Relaxed structures from a DFT study of these cases:
- a single Ir adatom on bare monoclinic HfO2(-111)
- a 2-atom Ir cluster on bare monoclinic HfO2(-111)
- a 3-atom Ir cluster on bare monoclinic HfO2(-111)
- a 4-atom Ir cluster on bare monoclinic HfO2(-111)
- a 5-atom Ir cluster on bare monoclinic HfO2(-111)
- a 6-atom Ir cluster on bare monoclinic HfO2(-111)

They can include metastable forms and reference structures, such as a clean host or a free molecule. Learned potentials proposed many of the starting structures, and made any amorphous part.

A slab (Hf36Ir4O72, net moment 2 μB), relaxed in r2SCAN+rVV10 with the first 36 atoms held:
112
Lattice="11.8704 0 0 -4.9449 11.0328 0 0 0 27.3" pbc="T T F"
O 7.924 3.174 2
O 2.319 6.852 2
O -3.286 10.529 2
O 10.59 0.416 2.448
O 4.985 4.093 2.448
O -0.62 7.771 2.448
O 4.385 0.5 2.553
O -1.22 4.177 2.553
O 5.045 7.855 2.553
O 8.164 0.628 2.949
Hf 9.442 2.306 2.904
O 2.559 4.306 2.949
Hf 3.837 5.984 2.904
O -3.046 7.983 2.949
Hf -1.768 9.662 2.904
O 1.771 1.988 3.136
O 8.036 5.665 3.136
O 2.431 9.343 3.136
Hf 3.79 2.556 3.16
Hf -1.815 6.234 3.16
Hf 4.451 9.911 3.16
Hf 6.25 0.095 3.445
Hf 0.579 0.316 3.425
Hf 0.645 3.772 3.445
Hf 6.844 3.994 3.425
Hf 6.91 7.45 3.445
Hf 1.239 7.671 3.425
O 5.826 2.098 3.943
O 0.221 5.776 3.943
O 6.486 9.454 3.943
O -0.571 2.208 4.154
O 5.695 5.886 4.154
O 0.09 9.564 4.154
O 8.513 3.06 4.492
O 2.908 6.738 4.492
O -2.697 10.416 4.492
O 3.741 2.888 5.132
O -1.869 6.572 5.135
O 4.389 10.258 5.121
O 6.638 0.191 5.498
O 1.036 3.856 5.494
O 7.293 7.503 5.5
O 0.223 0.279 5.728
O 6.507 3.952 5.73
O 0.884 7.617 5.74
Hf 5.493 2.023 6.031
Hf -0.116 5.7 6.028
Hf 6.141 9.387 6.045
O 4.223 0.435 6.209
O -1.394 4.108 6.17
O 4.883 7.775 6.23
Hf -0.289 2.244 6.279
Hf 5.978 5.917 6.286
Hf 0.382 9.609 6.302
Hf 8.544 3.547 6.495
O 4.021 5.353 6.538
Hf 2.924 7.22 6.492
Hf -2.671 10.875 6.483
O 9.649 1.691 6.609
O -1.549 9.02 6.582
Hf 8.375 0.076 6.746
Hf 2.776 3.769 6.725
Hf -2.833 7.444 6.744
O 1.78 1.834 7.036
O 2.416 9.2 7.043
O 8.027 5.524 7.1
O -3.961 9.276 7.19
O 7.223 1.942 7.288
O 1.604 5.586 7.285
O 4.549 2.929 7.64
O 5.109 10.227 7.605
O -1.08 6.526 7.656
O -0.195 2.831 8.282
O 5.933 6.223 8.336
O 0.388 10.063 8.317
O 8.848 3.581 8.628
O 3.197 7.212 8.596
O -2.335 10.943 8.621
O 2.448 3.68 8.825
O -3.152 7.38 8.846
O 8.021 0.012 8.857
O 0.105 0.191 9.165
Hf 1.518 1.754 9.241
Hf 7.604 2.026 9.337
Hf 1.99 5.655 9.338
Hf -3.601 9.393 9.336
Hf 7.69 5.501 9.36
O 6.263 8.751 9.447
Hf 2.008 9.152 9.363
Hf 4.508 3.259 9.608
Hf -1.11 6.835 9.621
Hf 5.063 10.568 9.627
O 0.893 7.421 9.664
O 5.705 1.509 9.82
O 6.537 3.845 9.784
Hf 4.949 7.126 9.843
Hf -1.213 3.414 9.856
O 0.129 5.059 9.951
Hf -0.557 10.869 9.963
O 9.447 1.628 10.225
O -1.471 8.858 10.161
O 3.311 1.774 10.302
O -2.332 5.324 10.331
O 3.856 5.298 10.262
O 3.897 8.984 10.304
O 0.233 2.271 10.819
O 6.659 6.549 10.831
O 1.026 10.009 10.807
Ir 0.384 0.198 11.333
Ir 6.829 8.684 11.51
Ir -2.624 9.606 11.759
Ir -4.39 10.007 13.434

A slab (Hf36Ir4O72, net moment 2 μB), relaxed in r2SCAN+rVV10 with the first 36 atoms held:
112
Lattice="11.8704 0 0 -4.9449 11.0328 0 0 0 27.3" pbc="T T F"
O 7.924 3.174 2
O 2.319 6.852 2
O -3.286 10.529 2
O 10.59 0.416 2.448
O 4.985 4.093 2.448
O -0.62 7.771 2.448
O 4.385 0.5 2.553
O -1.22 4.177 2.553
O 5.045 7.855 2.553
O 8.164 0.628 2.949
Hf 9.442 2.306 2.904
O 2.559 4.306 2.949
Hf 3.837 5.984 2.904
O -3.046 7.983 2.949
Hf -1.768 9.662 2.904
O 1.771 1.988 3.136
O 8.036 5.665 3.136
O 2.431 9.343 3.136
Hf 3.79 2.556 3.16
Hf -1.815 6.234 3.16
Hf 4.451 9.911 3.16
Hf 6.25 0.095 3.445
Hf 0.579 0.316 3.425
Hf 0.645 3.772 3.445
Hf 6.844 3.994 3.425
Hf 6.91 7.45 3.445
Hf 1.239 7.671 3.425
O 5.826 2.098 3.943
O 0.221 5.776 3.943
O 6.486 9.454 3.943
O -0.571 2.208 4.154
O 5.695 5.886 4.154
O 0.09 9.564 4.154
O 8.513 3.06 4.492
O 2.908 6.738 4.492
O -2.697 10.416 4.492
O 3.737 2.897 5.135
O -1.874 6.585 5.121
O 4.402 10.248 5.131
O 6.642 0.18 5.495
O 1.029 3.826 5.501
O 7.299 7.547 5.499
O 0.243 0.277 5.729
O 6.489 3.94 5.741
O 0.883 7.635 5.729
Hf 5.489 2.023 6.028
Hf -0.123 5.709 6.046
Hf 6.152 9.378 6.031
O 4.211 0.431 6.165
O -1.384 4.098 6.22
O 4.881 7.792 6.2
Hf -0.29 2.241 6.283
Hf 5.987 5.934 6.302
Hf 0.373 9.599 6.279
O 9.628 1.675 6.541
Hf 8.53 3.545 6.49
Hf 2.933 7.201 6.485
Hf -2.664 10.902 6.49
O 4.058 5.345 6.586
O -1.559 9.044 6.615
Hf 8.381 0.092 6.725
Hf 2.773 3.774 6.744
Hf -2.833 7.43 6.746
O 8.022 5.521 7.042
O 2.439 9.193 7.035
O 1.761 1.846 7.1
O 1.645 5.6 7.195
O 7.21 1.908 7.285
O -3.985 9.302 7.284
O -1.161 6.53 7.609
O 5.21 10.281 7.643
O 4.525 2.845 7.657
O -0.322 2.575 8.332
O 6.004 6.411 8.309
O 0.466 10.198 8.279
O 8.813 3.531 8.591
O 3.273 7.277 8.618
O -2.362 10.95 8.623
O 8.057 0.003 8.828
O 2.451 3.703 8.842
O -3.189 7.379 8.856
O 0.758 7.547 9.139
Hf 2.18 9.109 9.246
Hf 1.447 1.819 9.331
Hf 7.596 1.977 9.337
Hf 2.026 5.725 9.348
Hf -3.609 9.39 9.332
Hf 7.614 5.482 9.358
O 0.014 5.083 9.502
Hf 4.502 3.164 9.621
O 6.507 3.745 9.65
Hf -1.205 6.906 9.631
Hf 5.169 10.617 9.61
O 0.27 0.187 9.77
Hf -1.324 3.454 9.834
O 6.37 8.878 9.836
Hf -0.551 10.771 9.855
O 5.742 1.384 9.965
Hf 5.05 7.195 9.965
O 4.155 5.188 10.094
O -1.771 9.003 10.221
O 3.277 1.647 10.326
O 9.469 1.628 10.263
O -2.368 5.31 10.291
O 3.974 9.129 10.303
O 0.415 2.889 10.834
O 6.637 6.334 10.803
O 0.899 9.61 10.807
Ir 0.986 7.52 11.285
Ir 0.611 4.905 11.523
Ir 3.043 5.88 11.761
Ir 1.197 6.303 13.367

A slab (Hf36Ir4O72, net moment 2 μB), relaxed in PBEsol with the first 36 atoms held:
112
Lattice="11.8704 0 0 -4.9449 11.0328 0 0 0 27.3" pbc="T T F"
O 7.924 3.174 2
O 2.319 6.852 2
O -3.286 10.529 2
O 10.59 0.416 2.448
O 4.985 4.093 2.448
O -0.62 7.771 2.448
O 4.385 0.5 2.553
O -1.22 4.177 2.553
O 5.045 7.855 2.553
O 8.164 0.628 2.949
Hf 9.442 2.306 2.904
O 2.559 4.306 2.949
Hf 3.837 5.984 2.904
O -3.046 7.983 2.949
Hf -1.768 9.662 2.904
O 1.771 1.988 3.136
O 8.036 5.665 3.136
O 2.431 9.343 3.136
Hf 3.79 2.556 3.16
Hf -1.815 6.234 3.16
Hf 4.451 9.911 3.16
Hf 6.25 0.095 3.445
Hf 0.579 0.316 3.425
Hf 0.645 3.772 3.445
Hf 6.844 3.994 3.425
Hf 6.91 7.45 3.445
Hf 1.239 7.671 3.425
O 5.826 2.098 3.943
O 0.221 5.776 3.943
O 6.486 9.454 3.943
O -0.571 2.208 4.154
O 5.695 5.886 4.154
O 0.09 9.564 4.154
O 8.513 3.06 4.492
O 2.908 6.738 4.492
O -2.697 10.416 4.492
O 3.71 2.899 5.098
O -1.874 6.56 5.14
O 4.404 10.237 5.134
O 6.632 0.13 5.495
O 1.012 3.874 5.489
O 7.303 7.532 5.507
O 0.235 0.258 5.733
O 6.494 3.964 5.715
O 0.903 7.628 5.722
Hf 5.477 2.023 6.039
Hf -0.131 5.7 6.025
Hf 6.154 9.38 6.034
O 4.222 0.41 6.227
O -1.383 4.11 6.235
O 4.881 7.787 6.194
Hf -0.273 2.247 6.283
Hf 5.982 5.917 6.287
Hf 0.374 9.592 6.282
Hf 8.529 3.51 6.495
Hf 2.941 7.219 6.474
O -1.586 9.03 6.545
Hf -2.675 10.896 6.497
O 9.679 1.662 6.559
O 4.037 5.391 6.599
Hf 8.39 0.105 6.733
Hf 2.756 3.771 6.715
Hf -2.833 7.443 6.755
O 1.749 1.846 7.046
O 7.272 1.909 7.143
O 8.035 5.503 7.072
O 2.435 9.193 7.085
O 1.615 5.63 7.284
O -3.979 9.274 7.304
O 4.413 2.933 7.493
O -1.063 6.606 7.647
O 5.205 10.232 7.66
O -0.272 2.683 8.316
O 6.055 6.483 8.321
O 0.354 9.846 8.341
O 8.849 3.526 8.627
O 3.239 7.289 8.629
O -2.359 10.934 8.635
O 8.065 0.022 8.817
O 2.418 3.691 8.847
O -3.18 7.329 8.851
O 5.479 1.389 9.094
O 6.369 3.824 9.058
Hf 7.457 1.988 9.345
Hf 7.731 5.341 9.257
Hf 1.989 5.708 9.327
Hf 2.13 9.114 9.263
Hf 1.382 1.8 9.37
Hf -3.579 9.336 9.353
Hf 4.438 3.275 9.529
O 0.25 0.083 9.648
Hf -1.126 6.918 9.616
Hf 5.167 10.568 9.632
O 0.091 5.17 9.82
O 0.929 7.508 9.768
Hf -0.563 10.899 9.809
Hf -1.22 3.467 9.909
Hf 5.058 7.14 9.869
O 6.41 8.774 9.968
O 3.859 5.356 10.197
O -1.72 8.948 10.232
O 9.639 1.523 10.314
O -2.32 5.376 10.302
O 3.956 9.025 10.311
O 3.267 1.661 10.418
O 0.354 2.629 10.794
O 6.549 6.03 10.91
O 1.145 10.186 10.854
Ir 6.639 0.905 11.658
Ir 8.291 2.665 11.781
Ir 5.018 2.58 12
Ir 6.616 4.288 11.959

A slab (Hf36Ir4O72, net moment 2 μB), relaxed in rev-vdW-DF2 with the first 36 atoms held:
112
Lattice="11.8704 0 0 -4.9449 11.0328 0 0 0 27.3" pbc="T T F"
O 7.924 3.174 2
O 2.319 6.852 2
O -3.286 10.529 2
O 10.59 0.416 2.448
O 4.985 4.093 2.448
O -0.62 7.771 2.448
O 4.385 0.5 2.553
O -1.22 4.177 2.553
O 5.045 7.855 2.553
O 8.164 0.628 2.949
Hf 9.442 2.306 2.904
O 2.559 4.306 2.949
Hf 3.837 5.984 2.904
O -3.046 7.983 2.949
Hf -1.768 9.662 2.904
O 1.771 1.988 3.136
O 8.036 5.665 3.136
O 2.431 9.343 3.136
Hf 3.79 2.556 3.16
Hf -1.815 6.234 3.16
Hf 4.451 9.911 3.16
Hf 6.25 0.095 3.445
Hf 0.579 0.316 3.425
Hf 0.645 3.772 3.445
Hf 6.844 3.994 3.425
Hf 6.91 7.45 3.445
Hf 1.239 7.671 3.425
O 5.826 2.098 3.943
O 0.221 5.776 3.943
O 6.486 9.454 3.943
O -0.571 2.208 4.154
O 5.695 5.886 4.154
O 0.09 9.564 4.154
O 8.513 3.06 4.492
O 2.908 6.738 4.492
O -2.697 10.416 4.492
O 3.709 2.9 5.116
O 4.398 10.241 5.149
O -1.878 6.558 5.154
O 6.637 0.134 5.511
O 1.02 3.875 5.504
O 7.307 7.53 5.52
O 6.493 3.962 5.736
O 0.899 7.625 5.743
O 0.23 0.256 5.755
Hf -0.127 5.701 6.048
Hf 5.478 2.028 6.061
Hf 6.152 9.382 6.054
O 4.877 7.786 6.212
O 4.222 0.41 6.255
Hf -0.272 2.249 6.308
O -1.386 4.109 6.258
Hf 5.981 5.918 6.31
Hf 0.374 9.591 6.307
Hf 8.526 3.501 6.516
Hf 2.936 7.213 6.496
Hf -2.679 10.888 6.518
O 9.674 1.657 6.583
O 4.035 5.384 6.616
O -1.588 9.021 6.553
Hf 8.382 0.095 6.767
Hf 2.76 3.758 6.752
Hf -2.834 7.435 6.78
O 1.752 1.842 7.075
O 8.031 5.498 7.106
O 2.432 9.19 7.115
O 7.259 1.907 7.2
O 1.61 5.621 7.328
O -3.991 9.263 7.339
O 4.43 2.928 7.548
O -1.058 6.6 7.691
O 5.204 10.222 7.701
O -0.279 2.676 8.355
O 6.041 6.467 8.366
O 0.34 9.826 8.383
O 8.852 3.53 8.669
O 3.239 7.283 8.667
O -2.362 10.911 8.656
O 8.054 0.01 8.868
O 2.422 3.68 8.901
O -3.178 7.323 8.893
O 5.486 1.378 9.199
O 6.37 3.818 9.181
Hf 7.735 5.344 9.304
Hf 2.122 9.112 9.326
Hf 1.377 1.79 9.422
Hf 7.476 1.983 9.423
Hf 1.99 5.698 9.384
Hf -3.587 9.325 9.404
Hf 4.432 3.239 9.615
O 0.244 0.075 9.698
Hf -1.124 6.914 9.675
Hf 5.158 10.556 9.686
O 0.087 5.157 9.868
Hf 5.049 7.131 9.932
O 0.93 7.501 9.853
Hf -0.582 10.873 9.869
Hf -1.224 3.461 9.966
O 6.404 8.76 10.022
O 9.632 1.508 10.347
O 3.853 5.349 10.282
O -1.732 8.944 10.315
O -2.325 5.378 10.38
O 3.942 9.015 10.392
O 3.244 1.623 10.463
O 0.357 2.628 10.86
O 1.139 10.198 10.918
O 6.572 6.053 10.979
Ir 6.659 0.927 11.77
Ir 8.317 2.704 11.883
Ir 6.647 4.343 12.088
Ir 5.048 2.627 12.16

A slab (Hf36Ir4O72), relaxed in PBEsol with the first 36 atoms held:
112
Lattice="11.8704 0 0 -4.9449 11.0328 0 0 0 27.3" pbc="T T F"
O 7.924 3.174 2
O 2.319 6.852 2
O -3.286 10.529 2
O 10.59 0.416 2.448
O 4.985 4.093 2.448
O -0.62 7.771 2.448
O 4.385 0.5 2.553
O -1.22 4.177 2.553
O 5.045 7.855 2.553
O 8.164 0.628 2.949
Hf 9.442 2.306 2.904
O 2.559 4.306 2.949
Hf 3.837 5.984 2.904
O -3.046 7.983 2.949
Hf -1.768 9.662 2.904
O 1.771 1.988 3.136
O 8.036 5.665 3.136
O 2.431 9.343 3.136
Hf 3.79 2.556 3.16
Hf -1.815 6.234 3.16
Hf 4.451 9.911 3.16
Hf 6.25 0.095 3.445
Hf 0.579 0.316 3.425
Hf 0.645 3.772 3.445
Hf 6.844 3.994 3.425
Hf 6.91 7.45 3.445
Hf 1.239 7.671 3.425
O 5.826 2.098 3.943
O 0.221 5.776 3.943
O 6.486 9.454 3.943
O -0.571 2.208 4.154
O 5.695 5.886 4.154
O 0.09 9.564 4.154
O 8.513 3.06 4.492
O 2.908 6.738 4.492
O -2.697 10.416 4.492
O 3.735 2.888 5.134
O -1.877 6.582 5.119
O 4.4 10.244 5.132
O 6.639 0.18 5.493
O 1.025 3.822 5.5
O 7.296 7.549 5.498
O 0.246 0.277 5.727
O 6.49 3.938 5.739
O 0.883 7.634 5.723
Hf 5.488 2.018 6.022
Hf -0.13 5.703 6.035
Hf 6.148 9.374 6.025
O 4.208 0.427 6.17
O -1.389 4.095 6.219
O 4.882 7.789 6.204
Hf -0.289 2.244 6.288
Hf 5.989 5.935 6.307
Hf 0.374 9.6 6.275
O 9.628 1.675 6.542
Hf 8.522 3.541 6.493
Hf 2.928 7.198 6.48
Hf -2.669 10.895 6.489
O 4.056 5.343 6.572
O -1.561 9.045 6.609
Hf 8.382 0.094 6.729
Hf 2.779 3.775 6.742
Hf -2.837 7.432 6.746
O 8.018 5.522 7.039
O 2.436 9.191 7.032
O 1.759 1.843 7.106
O 1.643 5.595 7.174
O 7.211 1.903 7.285
O -3.989 9.299 7.284
O -1.165 6.532 7.602
O 5.208 10.28 7.638
O 4.53 2.849 7.65
O -0.323 2.58 8.339
O 5.981 6.378 8.319
O 0.466 10.191 8.277
O 8.803 3.529 8.595
O 3.271 7.266 8.607
O -2.365 10.941 8.626
O 2.466 3.708 8.838
O -3.201 7.376 8.847
O 3.11 11.029 8.828
O 0.744 7.546 9.126
Hf 2.185 9.096 9.233
Hf 1.447 1.809 9.311
Hf 7.598 1.972 9.337
Hf 1.997 5.727 9.321
Hf -3.615 9.384 9.331
Hf 7.595 5.473 9.357
O -0.007 5.08 9.476
Hf 4.501 3.146 9.618
Hf -1.225 6.895 9.619
Hf 5.166 10.611 9.604
O 6.502 3.73 9.671
O 0.268 0.189 9.769
Hf -0.553 10.755 9.85
Hf -1.337 3.453 9.856
O 6.366 8.883 9.855
O 5.739 1.369 9.962
Hf 5.038 7.187 9.996
O 4.185 5.165 10.174
O -1.776 8.986 10.216
O 3.278 1.635 10.312
O 9.466 1.622 10.266
O 9.485 5.314 10.277
O 3.969 9.127 10.298
O 0.443 2.906 10.827
O 6.649 6.344 10.807
O 0.881 9.573 10.81
Ir 1.016 7.504 11.254
Ir 0.582 4.866 11.466
Ir 3.025 5.939 11.679
Ir 1.201 6.236 13.313

A slab (Hf36Ir4O72), relaxed in rev-vdW-DF2 with the first 36 atoms held:
112
Lattice="11.8704 0 0 -4.9449 11.0328 0 0 0 27.3" pbc="T T F"
O 7.924 3.174 2
O 2.319 6.852 2
O -3.286 10.529 2
O 10.59 0.416 2.448
O 4.985 4.093 2.448
O -0.62 7.771 2.448
O 4.385 0.5 2.553
O -1.22 4.177 2.553
O 5.045 7.855 2.553
O 8.164 0.628 2.949
Hf 9.442 2.306 2.904
O 2.559 4.306 2.949
Hf 3.837 5.984 2.904
O -3.046 7.983 2.949
Hf -1.768 9.662 2.904
O 1.771 1.988 3.136
O 8.036 5.665 3.136
O 2.431 9.343 3.136
Hf 3.79 2.556 3.16
Hf -1.815 6.234 3.16
Hf 4.451 9.911 3.16
Hf 6.25 0.095 3.445
Hf 0.579 0.316 3.425
Hf 0.645 3.772 3.445
Hf 6.844 3.994 3.425
Hf 6.91 7.45 3.445
Hf 1.239 7.671 3.425
O 5.826 2.098 3.943
O 0.221 5.776 3.943
O 6.486 9.454 3.943
O -0.571 2.208 4.154
O 5.695 5.886 4.154
O 0.09 9.564 4.154
O 8.513 3.06 4.492
O 2.908 6.738 4.492
O -2.697 10.416 4.492
O 3.731 2.894 5.149
O -1.878 6.584 5.135
O 4.396 10.245 5.146
O 6.645 0.182 5.507
O 1.031 3.826 5.514
O 7.301 7.55 5.512
O 0.241 0.273 5.746
O 0.881 7.631 5.745
O 6.487 3.937 5.759
Hf 5.488 2.022 6.043
Hf 6.149 9.377 6.046
Hf -0.126 5.706 6.059
O 4.206 0.427 6.186
O -1.389 4.094 6.238
O 4.877 7.788 6.226
Hf -0.289 2.243 6.309
Hf 5.989 5.936 6.332
Hf 0.375 9.601 6.3
Hf 8.522 3.536 6.513
Hf 2.925 7.191 6.505
Hf -2.672 10.891 6.509
O 9.627 1.67 6.56
O 4.055 5.338 6.601
O -1.561 9.039 6.634
Hf 8.38 0.085 6.756
Hf 2.772 3.766 6.774
Hf -2.835 7.422 6.776
O 1.758 1.84 7.13
O 8.02 5.518 7.069
O 2.434 9.187 7.066
O 1.637 5.591 7.229
O 7.204 1.9 7.322
O -3.994 9.293 7.321
O -1.159 6.52 7.647
O 4.529 2.835 7.693
O 5.212 10.273 7.68
O 0.455 10.187 8.32
O -0.329 2.568 8.377
O 5.984 6.383 8.359
O 8.813 3.527 8.629
O 3.274 7.27 8.656
O -2.365 10.941 8.661
O 2.455 3.695 8.887
O -3.197 7.368 8.894
O 3.11 11.027 8.869
O 0.748 7.541 9.189
Hf 2.176 9.099 9.29
Hf 1.444 1.804 9.369
Hf 7.595 1.969 9.387
Hf 7.599 5.473 9.412
Hf 2.014 5.719 9.396
Hf -3.617 9.38 9.382
O 0.001 5.071 9.552
Hf 4.496 3.143 9.672
O 6.5 3.732 9.717
Hf -1.219 6.891 9.681
Hf 5.162 10.609 9.662
O 0.265 0.18 9.834
Hf -1.337 3.443 9.908
O 6.362 8.869 9.9
Hf -0.558 10.756 9.913
O 5.74 1.366 10.022
Hf 5.034 7.186 10.048
O 4.161 5.165 10.199
O 9.457 1.619 10.338
O -1.784 8.986 10.289
O 3.27 1.629 10.39
O 9.485 5.304 10.357
O 3.96 9.129 10.375
O 0.434 2.877 10.895
O 6.643 6.331 10.875
O 0.886 9.593 10.878
Ir 1.01 7.503 11.348
Ir 0.588 4.86 11.574
Ir 3.035 5.916 11.794
Ir 1.194 6.243 13.436

A slab (Hf36Ir5O72, net moment 1 μB), relaxed in r2SCAN+rVV10 with the first 36 atoms held:
113
Lattice="11.8704 0 0 -4.9449 11.0328 0 0 0 27.3" pbc="T T F"
O 7.924 3.174 2
O 2.319 6.852 2
O -3.286 10.529 2
O 10.59 0.416 2.448
O 4.985 4.093 2.448
O -0.62 7.771 2.448
O 4.385 0.5 2.553
O -1.22 4.177 2.553
O 5.045 7.855 2.553
O 8.164 0.628 2.949
Hf 9.442 2.306 2.904
O 2.559 4.306 2.949
Hf 3.837 5.984 2.904
O -3.046 7.983 2.949
Hf -1.768 9.662 2.904
O 1.771 1.988 3.136
O 8.036 5.665 3.136
O 2.431 9.343 3.136
Hf 3.79 2.556 3.16
Hf -1.815 6.234 3.16
Hf 4.451 9.911 3.16
Hf 6.25 0.095 3.445
Hf 0.579 0.316 3.425
Hf 0.645 3.772 3.445
Hf 6.844 3.994 3.425
Hf 6.91 7.45 3.445
Hf 1.239 7.671 3.425
O 5.826 2.098 3.943
O 0.221 5.776 3.943
O 6.486 9.454 3.943
O -0.571 2.208 4.154
O 5.695 5.886 4.154
O 0.09 9.564 4.154
O 8.513 3.06 4.492
O 2.908 6.738 4.492
O -2.697 10.416 4.492
O 3.741 2.895 5.132
O -1.871 6.567 5.137
O 4.394 10.252 5.127
O 6.644 0.185 5.5
O 1.03 3.87 5.496
O 7.302 7.51 5.509
O 0.218 0.275 5.729
O 6.497 3.941 5.727
O 0.889 7.62 5.748
Hf 5.492 2.024 6.035
Hf 6.153 9.376 6.041
Hf -0.137 5.713 6.059
O 4.218 0.441 6.196
O -1.402 4.096 6.169
O 4.888 7.77 6.225
Hf -0.292 2.257 6.275
Hf 5.986 5.918 6.284
Hf 0.373 9.614 6.303
Hf 8.54 3.532 6.491
O 4.027 5.351 6.541
Hf 2.931 7.199 6.482
O -1.553 9.043 6.545
Hf -2.677 10.893 6.466
O 9.648 1.671 6.611
Hf 8.377 0.07 6.743
Hf 2.771 3.772 6.723
Hf -2.799 7.435 6.773
O 1.752 1.862 7.011
O 2.44 9.177 7.049
O 8.009 5.496 7.079
O -3.958 9.291 7.213
O 7.221 1.928 7.295
O 1.611 5.592 7.294
O 4.539 2.912 7.648
O 5.114 10.192 7.623
O -1.105 6.503 7.683
O -0.212 2.84 8.289
O 5.929 6.253 8.339
O 0.503 10.159 8.291
O 2.572 0.043 8.6
O 8.84 3.566 8.625
O 3.204 7.241 8.61
O 2.447 3.687 8.825
O -3.238 7.305 8.819
O 3.088 11.028 8.864
O 0.074 0.2 9.243
Hf 1.492 1.802 9.235
Hf 7.598 2.007 9.346
Hf 7.72 5.459 9.316
Hf 1.966 5.66 9.349
Hf 2.075 9.087 9.267
Hf -3.507 9.393 9.294
O -1.498 8.921 9.457
Hf 4.505 3.251 9.617
O 0.894 7.44 9.63
O 6.276 8.786 9.622
Hf 5.055 10.554 9.618
O 5.707 1.472 9.85
O 6.522 3.822 9.762
Hf -1.158 6.925 9.756
Hf -1.219 3.444 9.878
Hf 4.984 7.124 9.861
Hf -0.624 10.866 9.883
O 0.132 5.069 9.983
O 9.457 1.613 10.236
O 3.3 1.771 10.303
O 3.861 5.303 10.256
O 3.884 8.976 10.322
O 9.507 5.262 10.355
O 0.261 2.329 10.846
O 6.694 6.516 10.842
O 1.043 9.902 10.869
Ir 0.421 0.281 11.338
Ir 7.441 8.454 11.417
Ir -0.38 9.223 12.068
Ir -2.659 10.039 12.081
Ir -2.214 7.661 12.427

A slab (Hf36Ir5O72, net moment 3 μB), relaxed in r2SCAN+rVV10 with the first 36 atoms held:
113
Lattice="11.8704 0 0 -4.9449 11.0328 0 0 0 27.3" pbc="T T F"
O 7.924 3.174 2
O 2.319 6.852 2
O -3.286 10.529 2
O 10.59 0.416 2.448
O 4.985 4.093 2.448
O -0.62 7.771 2.448
O 4.385 0.5 2.553
O -1.22 4.177 2.553
O 5.045 7.855 2.553
O 8.164 0.628 2.949
Hf 9.442 2.306 2.904
O 2.559 4.306 2.949
Hf 3.837 5.984 2.904
O -3.046 7.983 2.949
Hf -1.768 9.662 2.904
O 1.771 1.988 3.136
O 8.036 5.665 3.136
O 2.431 9.343 3.136
Hf 3.79 2.556 3.16
Hf -1.815 6.234 3.16
Hf 4.451 9.911 3.16
Hf 6.25 0.095 3.445
Hf 0.579 0.316 3.425
Hf 0.645 3.772 3.445
Hf 6.844 3.994 3.425
Hf 6.91 7.45 3.445
Hf 1.239 7.671 3.425
O 5.826 2.098 3.943
O 0.221 5.776 3.943
O 6.486 9.454 3.943
O -0.571 2.208 4.154
O 5.695 5.886 4.154
O 0.09 9.564 4.154
O 8.513 3.06 4.492
O 2.908 6.738 4.492
O -2.697 10.416 4.492
O 3.719 2.91 5.101
O -1.868 6.572 5.137
O 4.41 10.255 5.136
O 6.635 0.138 5.495
O 1.016 3.869 5.491
O 7.307 7.542 5.508
O 0.233 0.262 5.738
O 6.492 3.96 5.719
O 0.899 7.628 5.73
Hf 5.482 2.033 6.045
Hf -0.126 5.704 6.029
Hf 6.156 9.387 6.038
O 4.224 0.415 6.216
O -1.381 4.109 6.241
O 4.88 7.789 6.17
Hf -0.278 2.251 6.295
Hf 5.983 5.916 6.285
Hf 0.372 9.598 6.281
Hf 8.533 3.509 6.497
Hf 2.949 7.219 6.469
Hf -2.669 10.906 6.503
O 9.675 1.663 6.571
O 4.045 5.378 6.615
O -1.585 9.04 6.562
Hf 8.383 0.103 6.739
Hf 2.761 3.756 6.718
Hf -2.832 7.449 6.746
O 1.742 1.851 7.048
O 8.052 5.509 7.05
O 2.445 9.199 7.061
O 7.269 1.906 7.159
O 1.615 5.62 7.277
O -3.98 9.296 7.31
O 4.396 2.875 7.525
O -1.068 6.603 7.645
O 5.192 10.215 7.673
O -0.274 2.683 8.34
O 6.075 6.538 8.287
O 0.375 9.909 8.328
O 8.85 3.531 8.643
O 3.245 7.286 8.607
O -2.348 10.974 8.666
O 8.052 0.036 8.842
O -3.173 7.352 8.845
O 2.428 3.689 8.858
O 6.37 3.861 8.936
Hf 7.746 5.374 9.238
Hf 2.138 9.103 9.242
O 5.535 1.429 9.253
Hf 1.978 5.703 9.315
Hf 1.378 1.824 9.384
Hf 7.474 2.019 9.36
Hf -3.58 9.358 9.358
Hf 4.479 3.329 9.548
O 0.24 0.097 9.65
Hf -1.124 6.928 9.612
Hf 5.161 10.562 9.639
O 0.922 7.496 9.708
O 0.087 5.166 9.827
Hf 5.057 7.141 9.844
Hf -1.231 3.484 9.949
Hf -0.541 10.879 9.857
O 6.421 8.773 9.985
O 3.847 5.375 10.177
O -1.718 8.966 10.24
O 9.63 1.54 10.288
O -2.321 5.402 10.294
O 3.957 9.015 10.303
O 3.271 1.699 10.49
O 0.356 2.647 10.819
O 6.496 5.931 10.822
O 1.116 10.008 10.81
Ir 6.388 4.07 11.719
Ir 8.276 2.267 11.794
Ir 6.412 0.565 11.985
Ir 4.698 2.265 12.029
Ir 6.579 2.504 13.597
